Relaxed crystal structures

Ba4Fe4O11 (P1), relaxed in r2SCAN+U:
{"group": "P1", "cell": {"a": 5.696, "b": 5.733, "c": 28.094, "alpha": 90.58, "beta": 89.84, "gamma": 119.96}, "sites": [["Ba", "1a", 0, 0, 0], ["Ba", "1a", -0.006, 0.0113, 0.8435], ["Ba", "1a", -0.007, 1.0005, 0.336], ["Ba", "1a", -0.006, -0.0013, 0.506], ["Ba", "1a", 0.3295, 0.6687, 0.2497], ["Ba", "1a", 0.332, 0.6846, 0.758], ["Ba", "1a", 0.3266, 0.6689, 0.5885], ["Ba", "1a", 0.3404, 0.678, 0.093], ["Ba", "1a", 0.6458, 0.3254, 0.4216], ["Ba", "1a", 0.6545, 0.3285, 0.6755], ["Ba", "1a", 0.6661, 0.3351, 0.1729], ["Ba", "1a", 0.6599, 0.3381, 0.9211], ["Fe", "1a", 0.0264, 0.0523, 0.1276], ["Fe", "1a", 0.2949, 0.6487, 0.4717], ["Fe", "1a", 0.2977, 0.6519, 0.3725], ["Fe", "1a", 0.3244, 0.6517, 0.9712], ["Fe", "1a", 0.3238, 0.6822, 0.875], ["Fe", "1a", 0.6486, 0.2951, 0.0413], ["Fe", "1a", 0.6592, 0.322, 0.5509], ["Fe", "1a", 0.669, 0.3415, 0.2924], ["Fe", "1a", 0.6608, 0.349, 0.8001], ["Fe", "1a", 0.9769, 0.9724, 0.6219], ["Fe", "1a", 0.9835, 0.9873, 0.7229], ["Fe", "1a", 0.9988, 1.0046, 0.2203], ["O", "1a", 0.0016, 0.502, 0.8401], ["O", "1a", 0.1473, 0.8621, 0.1636], ["O", "1a", 0.1697, 0.3385, 0.1735], ["O", "1a", 0.1525, 0.8855, 0.675], ["O", "1a", 0.1701, 0.3597, 0.9317], ["O", "1a", 0.1703, 0.8168, 0.9169], ["O", "1a", 0.1944, 0.3873, 0.4223], ["O", "1a", 0.1951, 0.8135, 0.4238], ["O", "1a", 0.3176, 0.1702, 0.5876], ["O", "1a", 0.3168, 0.1855, 0.7525], ["O", "1a", 0.3237, 0.1599, 0.2592], ["O", "1a", 0.329, 0.1687, 0.0869], ["O", "1a", 0.4931, 0.9882, 0.0026], ["O", "1a", 0.4835, 0.5112, 0.8414], ["O", "1a", 0.4833, 0.9758, 0.5037], ["O", "1a", 0.4857, 0.5147, 0.5006], ["O", "1a", 0.4997, 0.015, 0.8356], ["O", "1a", 0.4904, 0.5164, 0.3442], ["O", "1a", 0.4886, 0.9766, 0.3456], ["O", "1a", 0.5307, 0.5191, 0.0123], ["O", "1a", 0.6046, 0.8033, 0.9231], ["O", "1a", 0.7121, 0.8621, 0.1625], ["O", "1a", 0.7113, 0.8776, 0.6758], ["O", "1a", 0.811, 0.6554, 0.587], ["O", "1a", 0.8149, 0.1576, 0.2555], ["O", "1a", 0.8239, 0.6677, 0.7595], ["O", "1a", 0.8216, 0.6633, 0.2541], ["O", "1a", 0.8454, 0.1766, 0.0864], ["O", "1a", 0.8275, 0.1728, 0.5919], ["O", "1a", 0.8505, 0.1882, 0.7513], ["O", "1a", 0.9687, 0.4816, 0.5067], ["O", "1a", 0.9688, 0.4886, 0.3385], ["O", "1a", 1.0131, 0.523, 0.0096]]}
